Relaxed point defects in CoSi2 (Fm-3m)

Each is one defect in a periodic cell, named by the atoms that it adds and removes. Nearby atoms may have rearranged, and its site needn't be the most stable one. Unless it was free, the lattice is the bulk crystal's, which may come from another functional.

As in place of one Co atom (AsCo19Si40), relaxed in PBEsol:
60
Lattice="-2.6561 5.3122 7.9683 7.9683 5.3122 2.6561 2.6561 5.3122 -7.9683" pbc="T T T"
Si 4.112 6.757 -6.512
Si 6.603 9.3 -3.985
Si 1.33 3.987 -3.95
Si 1.33 6.637 -3.95
Si 3.983 6.636 -3.947
Si 9.168 9.179 -3.856
Co 5.312 7.968 -2.656
Co 7.972 10.624 -2.654
Co 2.653 5.312 -2.645
Si 1.456 9.179 -1.456
Si 6.641 6.636 -1.365
Si 1.328 4.004 -1.317
Si 3.984 3.982 -1.324
Si 1.328 6.62 -1.317
Si 3.984 6.643 -1.324
Si 4.021 9.3 -1.327
Si 6.644 9.294 -1.328
Si 6.644 11.955 -1.328
As 0 0 0
Co 2.648 2.641 0.001
Co 0 5.312 0
Co 5.31 5.312 0.003
Co 2.648 7.983 0.001
Co 7.969 7.953 0.008
Co 5.323 10.624 0.003
Co 7.969 13.295 0.008
Si 6.512 6.757 1.2
Si 1.317 4.004 1.328
Si 3.95 3.987 1.33
Si 1.317 6.62 1.328
Si 3.95 6.637 1.33
Si 4.019 9.299 1.326
Si 6.651 9.316 1.328
Si 4.019 11.95 1.326
Si 6.651 11.933 1.328
Si 1.456 9.179 1.456
Co -0.001 2.641 2.648
Co -0.001 7.983 2.648
Co 2.645 5.312 2.653
Co 5.32 7.953 2.655
Co 2.658 10.624 2.653
Co 5.32 13.295 2.655
Si 1.324 3.982 3.984
Si 1.324 6.643 3.984
Si 3.947 6.636 3.983
Si 1.327 9.3 4.021
Si 3.984 9.294 3.98
Si 6.64 9.316 3.973
Si 6.64 11.933 3.973
Si 3.984 11.955 3.98
Si 6.512 6.757 4.112
Co -0.003 5.312 5.31
Co 2.656 7.968 5.312
Co 5.315 10.624 5.302
Si -1.2 6.757 6.512
Si 1.365 6.636 6.641
Si 3.985 9.3 6.603
Si 6.638 9.299 6.606
Si 6.638 11.95 6.606
Si 3.856 9.179 9.168

As in place of one Si atom (AsCo20Si39), relaxed in PBEsol:
60
Lattice="-2.6561 5.3122 7.9683 7.9683 5.3122 2.6561 2.6561 5.3122 -7.9683" pbc="T T T"
As 3.984 6.64 -6.64
Si 1.329 6.638 -3.982
Si 6.642 9.298 -3.981
Si 9.298 9.301 -3.978
Si 3.981 6.638 -3.926
Co 5.318 7.968 -2.652
Co 7.965 10.625 -2.65
Co 2.649 5.305 -2.647
Si 1.322 3.98 -1.326
Si 3.983 3.982 -1.32
Si 1.328 6.641 -1.328
Si 3.988 6.635 -1.319
Si 6.64 6.634 -1.328
Si 1.333 9.296 -1.331
Si 3.988 9.295 -1.33
Si 6.64 9.296 -1.328
Si 9.293 9.295 -1.326
Si 6.64 11.959 -1.328
Co 0.002 0.001 -0.001
Co 2.657 2.655 0.002
Co 5.315 5.309 0.007
Co 2.66 7.965 -0.004
Co 7.962 7.968 -0.004
Co 5.316 10.625 -0.006
Co 7.975 13.284 -0.003
Si 1.328 4.038 1.328
Si 3.987 3.984 1.333
Si 1.328 6.64 1.328
Si 3.984 6.639 1.328
Si 6.638 6.643 1.329
Si 1.328 9.243 1.328
Si 3.983 9.301 1.322
Si 6.639 9.298 1.324
Si 4.042 11.955 1.331
Si 6.649 11.957 1.324
Co 5.303 7.976 2.649
Co -0.001 2.655 2.655
Co 2.661 5.315 2.66
Co -0.004 7.965 2.661
Co 2.655 10.625 2.657
Co 7.964 10.628 2.652
Co 5.322 13.288 2.663
Si 1.334 3.98 3.983
Si 1.328 6.641 3.984
Si 3.975 6.645 3.988
Si 6.582 6.643 3.981
Si 1.323 9.296 3.987
Si 3.976 9.298 3.983
Si 6.637 9.297 3.98
Si 3.987 11.955 3.984
Si 6.64 11.951 3.984
Co 0.007 5.305 5.303
Co 2.65 7.972 5.315
Co 5.31 10.621 5.306
Si -1.325 6.638 6.582
Si 1.328 6.638 6.638
Si 3.984 9.296 6.64
Si 6.642 9.294 6.632
Si 6.636 11.948 6.631
Si 3.992 9.298 9.298
